Relaxed structures from a DFT study of Ga on Ge's site next to a vacancy of Ge in Ge (Fd-3m)

They can include metastable forms and reference structures, such as a clean host or a free molecule. Learned potentials proposed many of the starting structures, and made any amorphous part.

A periodic cell (GaGe214, net moment 1 μB), relaxed in HSE06:
215
Lattice="-16.9712 0.0001 0 -0.0001 16.9732 0 0 0 -16.9735" pbc="T T T"
Ge -16.268 0.709 -16.265
Ge -10.608 0.709 -16.263
Ge -4.949 0.713 -16.267
Ge -13.437 3.539 -16.265
Ge -7.779 3.541 -16.26
Ge -16.268 6.369 -16.257
Ge -10.609 6.371 -16.26
Ge -4.943 6.373 -16.254
Ge -16.269 12.02 -16.26
Ge -10.611 12.021 -16.268
Ge -4.949 12.019 -16.259
Ge -2.124 14.84 -16.252
Ge -13.439 14.852 -16.263
Ge -7.78 14.852 -16.265
Ge -2.121 3.56 -16.242
Ge -13.456 9.195 -16.246
Ge -7.755 9.196 -16.239
Ge -2.12 9.194 -16.248
Ge -14.852 4.952 -14.851
Ge -9.199 10.606 -14.854
Ge -12.024 13.436 -14.85
Ge -6.364 13.436 -14.851
Ge -3.535 16.273 -14.856
Ge -12.021 2.125 -14.85
Ge -6.363 2.126 -14.849
Ge -0.708 2.124 -14.849
Ge -9.191 4.957 -14.846
Ge -3.535 4.984 -14.815
Ge -12.028 7.781 -14.846
Ge -6.32 7.783 -14.806
Ge -0.704 7.78 -14.831
Ge -14.879 10.61 -14.823
Ge -3.532 10.611 -14.831
Ge -0.706 13.416 -14.829
Ge -14.852 16.268 -14.85
Ge -9.193 16.267 -14.849
Ge -13.437 0.709 -13.434
Ge -7.778 0.711 -13.433
Ge -2.122 0.709 -13.434
Ge -16.264 3.537 -13.438
Ge -10.608 3.543 -13.431
Ge -4.945 3.543 -13.429
Ge -13.446 6.369 -13.434
Ge -7.769 6.374 -13.426
Ge -2.131 6.425 -13.369
Ge -16.325 9.219 -13.377
Ge -10.61 9.194 -13.433
Ge -4.867 9.184 -13.354
Ge -13.442 12.02 -13.433
Ge -7.786 12.019 -13.448
Ge -2.103 11.976 -13.387
Ge -16.269 14.849 -13.433
Ge -10.607 14.849 -13.434
Ge -4.95 14.862 -13.449
Ge -14.854 2.124 -12.022
Ge -9.187 2.133 -12.021
Ge -3.532 2.124 -12.017
Ge -12.029 4.958 -12.021
Ge -6.336 4.976 -12.02
Ge -0.702 4.957 -12.029
Ge -14.872 7.78 -12.027
Ge -9.191 7.785 -12.016
Ge -12.028 10.604 -12.018
Ge -6.368 10.603 -12.043
Ge -14.873 13.416 -12.025
Ge -9.191 13.432 -12.021
Ge -3.531 13.446 -12.05
Ge -12.027 16.261 -12.022
Ge -6.363 16.265 -12.022
Ge -0.712 16.264 -12.019
Ge -3.321 7.94 -11.804
Ge -0.881 10.438 -11.85
Ge -4.938 12.015 -10.671
Ge -16.268 0.71 -10.608
Ge -10.614 0.716 -10.607
Ge -4.949 0.707 -10.607
Ge -13.461 3.56 -10.61
Ge -7.764 3.553 -10.603
Ge -2.123 3.55 -10.607
Ge -16.333 6.425 -10.599
Ge -10.611 6.369 -10.607
Ge -4.894 6.413 -10.612
Ge -13.454 9.194 -10.61
Ge -7.769 9.195 -10.603
Ge -16.316 11.976 -10.627
Ge -10.609 12.019 -10.608
Ge -13.45 14.84 -10.607
Ge -7.777 14.848 -10.609
Ge -2.124 14.844 -10.606
Ge -0.927 7.94 -9.408
Ge -12.037 2.136 -9.196
Ge -6.366 2.119 -9.193
Ge -0.714 2.125 -9.198
Ge -9.202 4.947 -9.194
Ge -14.887 4.984 -9.195
Ge -3.546 4.951 -9.184
Ge -12.029 7.786 -9.199
Ge -6.373 7.75 -9.195
Ge -14.871 10.611 -9.198
Ge -9.191 10.606 -9.195
Ge -12.027 13.432 -9.196
Ge -6.347 13.42 -9.21
Ge -0.681 13.446 -9.2
Ge -14.847 16.273 -9.196
Ge -9.198 16.265 -9.195
Ge -3.535 16.263 -9.195
Ga -3.631 10.701 -9.099
Ge -16.348 9.184 -7.863
Ge -13.435 0.713 -7.781
Ge -7.781 0.703 -7.779
Ge -2.123 0.707 -7.781
Ge -16.273 3.543 -7.785
Ge -10.616 3.536 -7.78
Ge -4.956 3.529 -7.774
Ge -13.448 6.373 -7.787
Ge -7.791 6.352 -7.778
Ge -2.119 6.413 -7.836
Ge -4.94 9.129 -7.79
Ge -10.61 9.193 -7.782
Ge -13.444 12.019 -7.781
Ge -7.766 12.015 -7.787
Ge -2.06 12.015 -7.793
Ge -10.609 14.846 -7.781
Ge -4.945 14.84 -7.785
Ge -16.253 14.862 -7.781
Ge -14.854 2.126 -6.367
Ge -9.196 2.121 -6.365
Ge -3.537 2.119 -6.364
Ge -6.367 4.947 -6.363
Ge -12.029 4.955 -6.367
Ge -0.711 4.976 -6.393
Ge -14.896 7.783 -6.41
Ge -9.194 7.78 -6.367
Ge -3.535 7.75 -6.357
Ge -12.027 10.606 -6.369
Ge -6.347 10.59 -6.383
Ge -0.688 10.603 -6.362
Ge -14.851 13.436 -6.366
Ge -9.187 13.43 -6.371
Ge -3.521 13.42 -6.383
Ge -12.022 16.265 -6.367
Ge -6.362 16.258 -6.368
Ge -0.709 16.265 -6.367
Ge -16.269 0.711 -4.952
Ge -10.61 0.707 -4.95
Ge -13.442 3.541 -4.951
Ge -2.128 3.553 -4.966
Ge -16.275 6.374 -4.961
Ge -10.612 6.369 -4.951
Ge -13.463 9.196 -4.974
Ge -7.776 9.192 -4.953
Ge -2.127 9.195 -4.961
Ge -10.608 12.02 -4.953
Ge -4.943 12.015 -4.964
Ge -7.779 14.848 -4.951
Ge -2.122 14.848 -4.953
Ge -13.437 14.853 -4.95
Ge -4.951 0.703 -4.949
Ge -7.783 3.535 -4.947
Ge -4.952 6.352 -4.939
Ge -16.254 12.019 -4.944
Ge -12.024 2.123 -3.536
Ge -6.364 2.121 -3.534
Ge -0.71 2.132 -3.543
Ge -3.536 4.947 -3.527
Ge -14.856 4.957 -3.539
Ge -9.196 4.953 -3.534
Ge -12.036 7.781 -3.545
Ge -6.363 7.78 -3.535
Ge -0.714 7.785 -3.539
Ge -14.849 10.606 -3.53
Ge -9.194 10.606 -3.535
Ge -3.535 10.606 -3.538
Ge -12.021 13.436 -3.537
Ge -6.359 13.43 -3.543
Ge -0.709 13.432 -3.539
Ge -14.853 16.267 -3.537
Ge -9.193 16.265 -3.537
Ge -3.535 16.265 -3.532
Ge -13.439 0.709 -2.121
Ge -7.78 0.707 -2.12
Ge -2.123 0.716 -2.116
Ge -16.27 3.543 -2.121
Ge -10.61 3.539 -2.12
Ge -4.95 3.536 -2.114
Ge -13.442 6.371 -2.12
Ge -7.778 6.369 -2.117
Ge -2.123 6.369 -2.118
Ge -16.269 9.194 -2.119
Ge -10.613 9.194 -2.116
Ge -4.948 9.193 -2.12
Ge -13.434 12.021 -2.118
Ge -7.777 12.02 -2.121
Ge -2.122 12.019 -2.12
Ge -16.268 14.849 -2.122
Ge -4.949 14.846 -2.12
Ge -10.608 14.852 -2.121
Ge -14.853 2.125 -0.708
Ge -9.193 2.123 -0.705
Ge -3.534 2.136 -0.692
Ge -12.023 4.954 -0.706
Ge -6.363 4.955 -0.7
Ge -0.709 4.958 -0.7
Ge -14.856 7.781 -0.701
Ge -9.184 7.781 -0.693
Ge -3.531 7.786 -0.7
Ge -12.033 10.606 -0.696
Ge -6.361 10.606 -0.702
Ge -0.712 10.604 -0.701
Ge -14.852 13.436 -0.706
Ge -9.192 13.436 -0.708
Ge -3.534 13.432 -0.702
Ge -12.023 16.267 -0.706
Ge -6.363 16.265 -0.707
Ge -0.708 16.261 -0.702

A periodic cell (GaGe214, charge -1), relaxed in HSE06:
215
Lattice="-16.9712 0.0001 0 -0.0001 16.9732 0 0 0 -16.9735" pbc="T T T"
Ge -16.274 0.721 -16.257
Ge -10.622 0.729 -16.261
Ge -4.943 0.72 -16.261
Ge -7.766 3.543 -16.26
Ge -13.516 3.615 -16.252
Ge -10.613 6.372 -16.259
Ge -13.434 9.192 -16.307
Ge -7.765 9.184 -16.257
Ge -4.871 11.942 -16.252
Ge -16.266 12.024 -16.307
Ge -10.605 12.021 -16.268
Ge -7.757 14.837 -16.261
Ge -2.115 14.845 -16.259
Ge -13.437 14.854 -16.268
Ge -2.131 3.588 -16.245
Ge -4.898 6.355 -16.245
Ge -16.539 6.691 -16.155
Ge -1.795 8.919 -16.155
Ge -12.063 2.164 -14.856
Ge -0.712 2.153 -14.85
Ge -9.189 4.956 -14.851
Ge -14.999 5.092 -14.875
Ge -12.041 7.786 -14.855
Ge -6.333 7.775 -14.85
Ge -3.394 10.459 -14.875
Ge -14.887 10.571 -14.918
Ge -9.189 10.603 -14.854
Ge -12.032 13.426 -14.854
Ge -6.322 13.395 -14.856
Ge -0.701 13.418 -14.855
Ge -14.855 16.27 -14.854
Ge -9.189 16.27 -14.852
Ge -3.531 16.269 -14.851
Ge -6.337 2.149 -14.839
Ge -3.423 5.063 -14.761
Ge -1.836 6.65 -13.619
Ge -13.47 11.988 -13.465
Ge -13.447 0.72 -13.442
Ge -7.768 0.717 -13.441
Ge -2.12 0.721 -13.441
Ge -10.607 3.535 -13.442
Ge -16.298 3.591 -13.426
Ge -4.903 3.583 -13.443
Ge -13.453 6.351 -13.449
Ge -7.765 6.367 -13.441
Ge -10.612 9.19 -13.444
Ge -4.895 9.16 -13.426
Ge -7.766 12.011 -13.442
Ge -2.135 12.006 -13.449
Ge -16.268 14.846 -13.444
Ge -10.611 14.848 -13.442
Ge -4.951 14.852 -13.442
Ga -16.205 9.253 -13.346
Ge -0.789 5.007 -12.055
Ge -3.479 7.698 -12.055
Ge -14.865 2.147 -12.041
Ge -9.196 2.117 -12.026
Ge -3.537 2.13 -12.019
Ge -12.027 4.942 -12.036
Ge -6.356 4.949 -12.019
Ge -14.877 7.71 -12.02
Ge -9.191 7.777 -12.032
Ge -12.043 10.595 -12.035
Ge -6.339 10.593 -12.041
Ge -0.777 10.581 -12.02
Ge -14.864 13.415 -12.035
Ge -9.192 13.429 -12.031
Ge -3.544 13.431 -12.036
Ge -12.03 16.267 -12.031
Ge -6.369 16.263 -12.026
Ge -0.71 16.268 -12.032
Ge -16.271 0.72 -10.621
Ge -10.613 0.703 -10.611
Ge -4.952 0.705 -10.614
Ge -13.443 3.538 -10.612
Ge -7.781 3.535 -10.614
Ge -2.124 3.546 -10.61
Ge -16.287 6.317 -10.599
Ge -10.615 6.365 -10.622
Ge -4.94 6.362 -10.61
Ge -13.461 9.173 -10.624
Ge -7.766 9.187 -10.622
Ge -2.169 9.171 -10.599
Ge -16.285 11.997 -10.624
Ge -10.618 12.012 -10.623
Ge -4.948 12.015 -10.612
Ge -13.446 14.841 -10.623
Ge -7.783 14.846 -10.611
Ge -2.122 14.843 -10.622
Ge -12.026 2.122 -9.197
Ge -6.366 2.12 -9.195
Ge -0.713 2.125 -9.197
Ge -14.856 4.938 -9.181
Ge -3.543 4.943 -9.187
Ge -9.2 4.951 -9.201
Ge -12.026 7.776 -9.199
Ge -6.361 7.774 -9.197
Ge -0.708 7.778 -9.202
Ge -14.857 10.601 -9.204
Ge -9.188 10.603 -9.21
Ge -3.548 10.603 -9.181
Ge -12.023 13.436 -9.204
Ge -6.364 13.432 -9.197
Ge -0.711 13.433 -9.199
Ge -14.855 16.27 -9.21
Ge -9.195 16.264 -9.195
Ge -3.535 16.259 -9.201
Ge -13.441 0.705 -7.784
Ge -7.78 0.706 -7.779
Ge -2.123 0.701 -7.782
Ge -16.267 3.526 -7.772
Ge -10.611 3.537 -7.781
Ge -4.955 3.531 -7.771
Ge -13.437 6.362 -7.78
Ge -7.785 6.363 -7.782
Ge -2.122 6.364 -7.784
Ge -16.269 9.19 -7.783
Ge -10.599 9.19 -7.787
Ge -4.96 9.191 -7.771
Ge -13.438 12.021 -7.791
Ge -7.781 12.017 -7.784
Ge -2.125 12.021 -7.78
Ge -10.61 14.849 -7.782
Ge -4.949 14.848 -7.781
Ge -16.268 14.86 -7.787
Ge -14.853 2.118 -6.359
Ge -9.195 2.124 -6.363
Ge -3.537 2.113 -6.363
Ge -6.373 4.95 -6.363
Ge -12.021 4.953 -6.359
Ge -0.709 4.951 -6.365
Ge -14.85 7.78 -6.367
Ge -9.189 7.778 -6.355
Ge -3.535 7.777 -6.365
Ge -12.012 10.61 -6.378
Ge -6.368 10.606 -6.359
Ge -0.707 10.608 -6.367
Ge -14.849 13.446 -6.378
Ge -9.191 13.436 -6.368
Ge -3.533 13.437 -6.36
Ge -12.023 16.268 -6.368
Ge -6.362 16.264 -6.363
Ge -0.709 16.269 -6.355
Ge -2.123 3.533 -4.953
Ge -16.269 6.37 -4.951
Ge -4.953 6.363 -4.953
Ge -13.426 9.196 -4.964
Ge -2.117 9.189 -4.951
Ge -16.262 12.033 -4.964
Ge -10.602 12.022 -4.951
Ge -13.437 14.857 -4.952
Ge -16.269 0.721 -4.934
Ge -10.61 0.71 -4.949
Ge -4.95 0.702 -4.941
Ge -13.439 3.537 -4.947
Ge -7.784 3.537 -4.941
Ge -10.61 6.366 -4.938
Ge -7.765 9.189 -4.934
Ge -4.949 12.02 -4.947
Ge -7.776 14.849 -4.949
Ge -2.121 14.848 -4.938
Ge -14.835 10.623 -3.565
Ge -12.022 2.128 -3.529
Ge -6.364 2.122 -3.528
Ge -0.71 2.148 -3.511
Ge -3.542 4.944 -3.547
Ge -14.855 4.958 -3.533
Ge -9.192 4.957 -3.52
Ge -12.03 7.786 -3.527
Ge -6.338 7.777 -3.511
Ge -0.704 7.783 -3.527
Ge -9.182 10.607 -3.533
Ge -3.529 10.603 -3.533
Ge -12.016 13.442 -3.539
Ge -6.358 13.437 -3.529
Ge -0.7 13.429 -3.527
Ge -14.851 16.277 -3.533
Ge -9.191 16.268 -3.535
Ge -3.53 16.267 -3.52
Ge -13.44 0.72 -2.112
Ge -7.779 0.707 -2.114
Ge -2.121 0.721 -2.106
Ge -10.614 3.543 -2.107
Ge -4.948 3.538 -2.117
Ge -16.272 3.581 -2.087
Ge -13.456 6.373 -2.112
Ge -7.765 6.365 -2.106
Ge -2.134 6.353 -2.133
Ge -16.239 9.219 -2.148
Ge -10.597 9.194 -2.124
Ge -4.905 9.186 -2.087
Ge -13.431 12.027 -2.13
Ge -7.766 12.019 -2.112
Ge -2.114 12.002 -2.112
Ge -4.943 14.845 -2.107
Ge -16.264 14.861 -2.124
Ge -10.603 14.856 -2.119
Ge -14.862 2.142 -0.696
Ge -9.189 2.13 -0.697
Ge -3.526 2.147 -0.689
Ge -12.041 4.964 -0.696
Ge -6.339 4.961 -0.689
Ge -0.704 5.031 -0.651
Ge -14.897 7.779 -0.694
Ge -9.188 7.78 -0.7
Ge -3.455 7.783 -0.651
Ge -12.011 10.611 -0.72
Ge -6.344 10.596 -0.696
Ge -0.708 10.561 -0.694
Ge -14.847 13.448 -0.72
Ge -9.185 13.438 -0.702
Ge -3.522 13.417 -0.696
Ge -12.021 16.274 -0.703
Ge -6.356 16.269 -0.697
Ge -0.707 16.271 -0.7

A periodic cell (GaGe214, charge -2, net moment 1 μB), relaxed in HSE06:
215
Lattice="-16.9712 0.0001 0 -0.0001 16.9732 0 0 0 -16.9735" pbc="T T T"
Ge -16.261 0.707 -16.261
Ge -10.601 0.705 -16.265
Ge -4.943 0.716 -16.261
Ge -13.424 3.532 -16.258
Ge -7.773 3.548 -16.259
Ge -10.623 6.38 -16.252
Ge -7.779 9.197 -16.26
Ge -10.619 12.02 -16.265
Ge -4.954 12.034 -16.26
Ge -13.437 14.843 -16.266
Ge -2.113 14.846 -16.258
Ge -7.781 14.856 -16.265
Ge -2.104 3.562 -16.25
Ge -16.184 6.4 -16.233
Ge -4.921 6.383 -16.249
Ge -13.508 9.259 -16.191
Ge -2.077 9.273 -16.23
Ge -16.2 11.977 -16.213
Ga -0.728 7.75 -14.883
Ge -0.705 13.405 -14.864
Ge -3.531 16.265 -14.85
Ge -12.014 2.116 -14.848
Ge -6.358 2.131 -14.845
Ge -0.698 2.129 -14.843
Ge -14.805 4.957 -14.832
Ge -9.199 4.959 -14.848
Ge -3.494 4.99 -14.817
Ge -12.07 7.783 -14.85
Ge -6.356 7.788 -14.843
Ge -9.206 10.603 -14.846
Ge -3.528 10.651 -14.837
Ge -12.071 13.389 -14.841
Ge -6.37 13.443 -14.849
Ge -14.853 16.255 -14.847
Ge -9.203 16.255 -14.847
Ge -15.154 10.349 -14.634
Ge -13.545 11.918 -13.506
Ge -13.439 0.705 -13.437
Ge -7.78 0.705 -13.437
Ge -2.116 0.707 -13.435
Ge -16.262 3.558 -13.434
Ge -10.62 3.55 -13.432
Ge -4.935 3.551 -13.433
Ge -13.509 6.443 -13.374
Ge -7.779 6.372 -13.435
Ge -2.076 6.403 -13.359
Ge -10.639 9.192 -13.44
Ge -4.926 9.196 -13.436
Ge -7.782 12.018 -13.438
Ge -2.044 11.962 -13.394
Ge -16.266 14.825 -13.441
Ge -10.635 14.824 -13.447
Ge -4.936 14.839 -13.435
Ge -15.155 7.999 -12.28
Ge -0.478 10.352 -12.277
Ge -14.851 2.129 -12.026
Ge -9.199 2.125 -12.024
Ge -3.531 2.122 -12.019
Ge -12.049 4.98 -12.034
Ge -6.362 4.957 -12.019
Ge -0.688 4.954 -11.972
Ge -9.206 7.786 -12.029
Ge -3.528 7.795 -11.981
Ge -12.082 10.597 -12.036
Ge -6.357 10.605 -12.027
Ge -14.853 13.39 -12.036
Ge -9.209 13.425 -12.026
Ge -3.504 13.411 -12.036
Ge -12.029 16.254 -12.026
Ge -6.362 16.257 -12.025
Ge -0.7 16.256 -12.029
Ge -16.201 6.419 -10.654
Ge -13.544 9.128 -10.712
Ge -2.045 9.238 -10.668
Ge -16.309 11.93 -10.701
Ge -16.263 0.705 -10.613
Ge -10.612 0.701 -10.614
Ge -4.95 0.703 -10.61
Ge -13.436 3.546 -10.61
Ge -7.78 3.538 -10.61
Ge -2.115 3.528 -10.597
Ge -10.619 6.368 -10.612
Ge -4.954 6.372 -10.597
Ge -7.782 9.194 -10.614
Ge -10.638 12.003 -10.629
Ge -4.934 12.018 -10.614
Ge -13.45 14.828 -10.626
Ge -7.785 14.841 -10.616
Ge -2.117 14.841 -10.613
Ge -12.025 2.12 -9.201
Ge -6.363 2.123 -9.194
Ge -0.704 2.114 -9.187
Ge -14.858 4.965 -9.206
Ge -9.197 4.956 -9.197
Ge -3.532 4.953 -9.19
Ge -12.071 7.791 -9.242
Ge -6.37 7.783 -9.189
Ge -0.706 7.768 -9.225
Ge -14.853 10.597 -9.241
Ge -9.209 10.606 -9.207
Ge -3.505 10.596 -9.22
Ge -12.029 13.429 -9.203
Ge -6.363 13.429 -9.203
Ge -0.696 13.392 -9.239
Ge -14.851 16.253 -9.205
Ge -9.194 16.262 -9.198
Ge -3.531 16.261 -9.197
Ge -13.439 0.701 -7.787
Ge -7.779 0.706 -7.782
Ge -2.119 0.702 -7.776
Ge -16.26 3.542 -7.784
Ge -10.61 3.536 -7.783
Ge -4.947 3.538 -7.777
Ge -13.437 6.366 -7.789
Ge -7.781 6.367 -7.776
Ge -2.113 6.373 -7.785
Ge -16.266 9.191 -7.807
Ge -10.634 9.185 -7.807
Ge -4.936 9.197 -7.793
Ge -13.45 12.006 -7.803
Ge -7.785 12.016 -7.791
Ge -2.117 12.018 -7.791
Ge -16.269 14.826 -7.806
Ge -10.612 14.845 -7.787
Ge -4.951 14.847 -7.785
Ge -14.849 2.122 -6.369
Ge -9.192 2.123 -6.365
Ge -3.53 2.126 -6.36
Ge -12.021 4.956 -6.368
Ge -6.36 4.955 -6.36
Ge -0.704 4.955 -6.367
Ge -14.853 7.785 -6.376
Ge -9.203 7.785 -6.377
Ge -3.531 7.781 -6.367
Ge -12.029 10.606 -6.378
Ge -6.362 10.607 -6.375
Ge -0.7 10.602 -6.376
Ge -14.851 13.427 -6.378
Ge -9.194 13.434 -6.37
Ge -3.531 13.435 -6.371
Ge -12.023 16.263 -6.369
Ge -6.362 16.266 -6.366
Ge -0.701 16.255 -6.377
Ge -16.262 0.705 -4.954
Ge -10.609 0.706 -4.952
Ge -13.436 3.538 -4.952
Ge -16.261 6.371 -4.951
Ge -10.601 6.367 -4.953
Ge -13.439 9.195 -4.954
Ge -7.78 9.195 -4.954
Ge -2.116 9.197 -4.951
Ge -16.263 12.019 -4.954
Ge -10.612 12.018 -4.958
Ge -4.95 12.022 -4.955
Ge -13.439 14.845 -4.957
Ge -7.779 14.85 -4.953
Ge -2.119 14.856 -4.956
Ge -4.947 0.71 -4.949
Ge -7.776 3.539 -4.948
Ge -2.116 3.545 -4.943
Ge -4.943 6.371 -4.942
Ge -12.02 2.124 -3.534
Ge -6.358 2.127 -3.531
Ge -0.7 2.128 -3.53
Ge -14.845 4.957 -3.534
Ge -9.186 4.956 -3.53
Ge -3.523 4.964 -3.519
Ge -12.014 7.783 -3.542
Ge -6.359 7.787 -3.528
Ge -0.698 7.789 -3.529
Ge -14.851 10.606 -3.529
Ge -9.199 10.608 -3.534
Ge -3.531 10.613 -3.536
Ge -12.025 13.432 -3.539
Ge -6.363 13.438 -3.536
Ge -0.704 13.445 -3.544
Ge -14.849 16.263 -3.537
Ge -9.192 16.266 -3.535
Ge -3.53 16.272 -3.533
Ge -13.436 0.706 -2.121
Ge -7.776 0.71 -2.12
Ge -2.116 0.715 -2.114
Ge -16.259 3.55 -2.109
Ge -10.604 3.541 -2.118
Ge -4.943 3.545 -2.114
Ge -13.424 6.374 -2.127
Ge -7.773 6.373 -2.11
Ge -2.104 6.382 -2.097
Ge -16.262 9.198 -2.101
Ge -10.619 9.2 -2.109
Ge -4.935 9.199 -2.107
Ge -13.436 12.023 -2.112
Ge -7.78 12.022 -2.121
Ge -2.115 12.035 -2.13
Ge -16.26 14.848 -2.117
Ge -10.61 14.849 -2.123
Ge -4.947 14.855 -2.12
Ge -14.845 2.125 -0.701
Ge -9.186 2.128 -0.702
Ge -3.523 2.14 -0.694
Ge -12.019 4.956 -0.703
Ge -6.346 4.966 -0.692
Ge -0.673 4.988 -0.671
Ge -14.804 7.8 -0.702
Ge -9.199 7.784 -0.699
Ge -3.494 7.815 -0.669
Ge -12.048 10.598 -0.68
Ge -6.362 10.612 -0.701
Ge -0.688 10.66 -0.705
Ge -14.858 13.426 -0.694
Ge -9.197 13.435 -0.703
Ge -3.532 13.441 -0.705
Ge -12.021 16.264 -0.703
Ge -6.36 16.272 -0.703
Ge -0.704 16.265 -0.704
